Relaxed surfaces of Rb6ZnTl6Sn6 (R-3)

Miller indices refer to the conventional cell with roughly a = 15.8 Å, c = 9.8 Å. A slab's termination, or an adsorbate's site, needn't be the most stable one. Unless it was free, the lattice is the bulk crystal's, which may come from another functional.

A (10-11) slab (12 Rb, 12 Sn, 12 Tl and 2 Zn atoms), relaxed in r2SCAN:
38
Lattice="9.7406 0 0 -3.2119 9.1958 0 0 0 31.7846" pbc="T T F"
Rb 5.72 0.733 8.253
Tl 9.321 0.672 8.706
Rb 0.546 6.067 9.315
Tl 6.968 6.887 9.955
Sn 2.437 0.312 10.083
Rb 4.627 4.015 10.523
Sn 0.795 2.783 10.802
Tl 3.985 7.959 10.794
Sn 7.605 1.932 11.259
Zn 0.092 0.154 11.863
Sn -0.871 7.599 12.524
Tl 2.766 1.534 13.024
Sn 5.968 6.731 13.017
Rb 2.213 5.58 13.184
Sn 7.497 0.026 13.68
Tl -0.335 2.657 13.797
Rb 5.606 3.344 14.501
Tl -2.532 8.931 14.978
Rb 1.314 8.617 15.811
Rb -0.999 5.546 15.973
Tl 2.847 5.232 16.806
Rb 7.661 1.624 17.284
Tl 3.862 2.31 17.987
Sn 5.77 4.942 18.105
Rb -1.899 8.583 18.601
Tl 0.76 3.433 18.761
Sn 4.087 7.432 18.767
Sn 1.185 6.564 19.26
Zn 3.435 4.813 19.921
Sn 5.662 3.035 20.525
Sn 2.731 2.184 20.983
Tl 6.07 6.204 20.991
Rb 8.641 0.952 21.261
Sn 1.09 4.655 21.702
Tl 3.087 7.276 21.829
Rb -0.232 8.096 22.47
Tl 3.946 4.295 23.078
Rb 7.547 4.234 23.531

A (11-20) slab (12 Rb, 12 Sn, 12 Tl and 2 Zn atoms), relaxed in r2SCAN:
38
Lattice="9.8449 0 0 -3.2816 9.1711 0 0 0 31.6464" pbc="T T F"
Rb 5.233 0.986 8.211
Sn 3.894 4.239 9
Rb -0.927 7.172 9.319
Tl 0.831 4.159 9.854
Sn 2.734 6.871 10.026
Rb 8.812 0.905 10.411
Tl 5.777 6.173 10.677
Sn 2.831 1.887 10.827
Tl 5.881 2.908 11.252
Zn 3.293 4.606 11.841
Tl 0.722 6.338 12.498
Sn 3.73 7.339 12.9
Tl 0.781 3.063 13.052
Rb -2.213 8.44 13.272
Sn 3.853 2.356 13.687
Tl 5.762 5.01 13.812
Rb 7.638 1.466 14.473
Sn 2.694 5.022 14.673
Rb 1.075 8.475 15.74
Rb -1.075 5.282 15.907
Sn -2.694 8.735 16.973
Rb 5.488 3.12 17.174
Tl 4.083 8.747 17.834
Sn -0.571 2.23 17.96
Rb 2.213 5.317 18.374
Tl 2.5 1.523 18.594
Sn 6.115 6.418 18.747
Tl -0.722 7.419 19.148
Zn 6.552 9.151 19.806
Tl 7.246 1.678 20.395
Sn 0.451 2.698 20.82
Tl 4.068 7.583 20.97
Rb 4.314 3.681 21.236
Sn 7.111 6.886 21.621
Tl 2.45 0.427 21.792
Rb 0.927 6.585 22.328
Sn 9.233 0.347 22.647
Rb 7.894 3.599 23.435

A (02-21) slab (12 Rb, 12 Sn, 12 Tl and 2 Zn atoms), relaxed in r2SCAN with the first 10 atoms held:
38
Lattice="11.2777 0 0 -0.0906 11.2773 0 0 0 26.8576" pbc="T T F"
Sn 5.776 8.003 12.143
Tl 5.726 2.83 12.329
Rb 0.11 5.582 12.534
Sn 4.216 5.538 13.121
Tl 7.47 5.521 13.269
Tl 9.628 11.08 13.588
Sn 1.604 11.064 13.737
Rb 5.71 11.019 14.324
Tl 0.185 2.494 14.529
Sn 0.044 8.598 14.715
Tl 3.982 5.433 7.776
Sn 7.236 5.447 8.045
Rb 11.1 5.476 8.182
Tl 5.747 8.189 8.789
Sn 5.687 2.983 9.059
Rb 7.573 11.156 10.28
Zn 5.669 5.555 10.48
Sn 8.224 7.034 10.529
Rb 3.803 11.143 10.501
Tl 8.39 3.802 10.57
Sn 3.243 3.972 10.64
Tl 3.08 7.189 10.595
Rb 0.222 1.955 11.068
Rb -0.016 9.038 11.08
Rb 5.688 3.369 15.79
Rb 5.836 7.563 15.777
Sn 2.667 1.352 16.217
Tl 8.798 1.522 16.288
Tl 2.74 9.412 16.262
Sn 8.874 9.568 16.328
Rb 2.017 5.458 16.356
Zn 0.151 11.046 16.377
Rb 9.525 5.446 16.577
Sn 0.223 2.341 17.799
Tl 0.073 8.412 18.069
Rb 5.998 11.126 18.675
Sn 9.861 11.155 18.813
Tl 1.838 11.168 19.082

A (01-12) slab (18 Rb, 18 Sn, 18 Tl and 3 Zn atoms), relaxed in r2SCAN with the first 29 atoms held:
57
Lattice="9.7406 0 0 0 15.8848 0 0 0 31.0788" pbc="T T F"
Sn 0.967 14.843 12.394
Rb 5.411 10.561 12.585
Tl 0.647 6.704 12.741
Tl 5.874 0.662 12.75
Tl 9.308 9.843 13.127
Tl 3.855 13.984 13.473
Tl 7.288 7.28 13.85
Tl 2.775 1.238 13.859
Rb 7.751 13.266 14.015
Sn 2.454 8.984 14.206
Rb 5.433 4.04 14.845
Rb 8.788 1.421 14.862
Sn 9.249 5.094 15.26
Sn 2.401 6.136 15.367
Zn 0.105 7.942 15.617
Sn 7.549 9.749 15.868
Sn 0.702 10.791 15.975
Rb 4.517 11.844 16.39
Rb 1.162 14.463 16.373
Sn 7.496 6.9 17.029
Rb 2.199 2.619 17.219
Tl 2.662 8.605 17.385
Tl 7.176 14.646 17.375
Tl 6.096 1.901 17.762
Tl 0.643 6.042 18.108
Tl 9.303 9.181 18.494
Tl 4.076 15.223 18.484
Rb 4.539 5.323 18.65
Sn 8.983 1.042 18.84
Rb 8.685 1.283 7.543
Tl 4.167 14.46 7.992
Tl 2.979 1.748 8.313
Tl 1.09 15.047 9.105
Rb 1.618 4.884 9.378
Sn 5.759 1.007 9.587
Rb 8.76 12.457 10.016
Rb 1.819 9.508 10.431
Sn 2.838 12.98 10.66
Sn 5.674 14.063 10.817
Zn 3.381 15.837 10.911
Sn 1.081 1.698 11.1
Sn 3.973 2.798 11.294
Rb 7.784 3.76 11.608
Rb 4.221 6.414 12.168
Rb 5.999 9.428 19.518
Sn 6.041 13.063 19.843
Sn 8.904 14.111 19.985
Rb 2.104 12.081 20.064
Zn 6.618 0.014 20.332
Sn 4.227 1.785 20.495
Sn 7.077 2.865 20.605
Rb 0.795 3.788 21.054
Sn 4.299 14.763 21.594
Tl 9.041 0.649 22.048
Tl 7.182 13.868 22.814
Tl 6.003 1.237 23.188
Rb 2.371 0.488 23.948
